Relaxed crystal structures

USiS (P4/nmm), relaxed in r2SCAN:
{"group": "P4/nmm", "origin": 2, "cell": {"a": 3.785, "c": 8.491}, "sites": [["U", "2c", 0.25, 0.25, 0.2811], ["Si", "2a", 0.75, 0.25, 0], ["S", "2c", 0.25, 0.25, 0.631]]}

UPS (P4/nmm), relaxed in PBE:
{"group": "P4/nmm", "origin": 2, "cell": {"a": 3.765, "c": 7.966}, "sites": [["U", "2c", 0.25, 0.25, 0.2767], ["P", "2a", 0.75, 0.25, 0], ["S", "2c", 0.25, 0.25, 0.6368]]}

UNSe (P4/nmm), relaxed in PBE:
{"group": "P4/nmm", "origin": 2, "cell": {"a": 3.813, "c": 7.068}, "sites": [["U", "2c", 0.25, 0.25, 0.17], ["N", "2a", 0.75, 0.25, 0], ["Se", "2c", 0.25, 0.25, 0.6322]]}
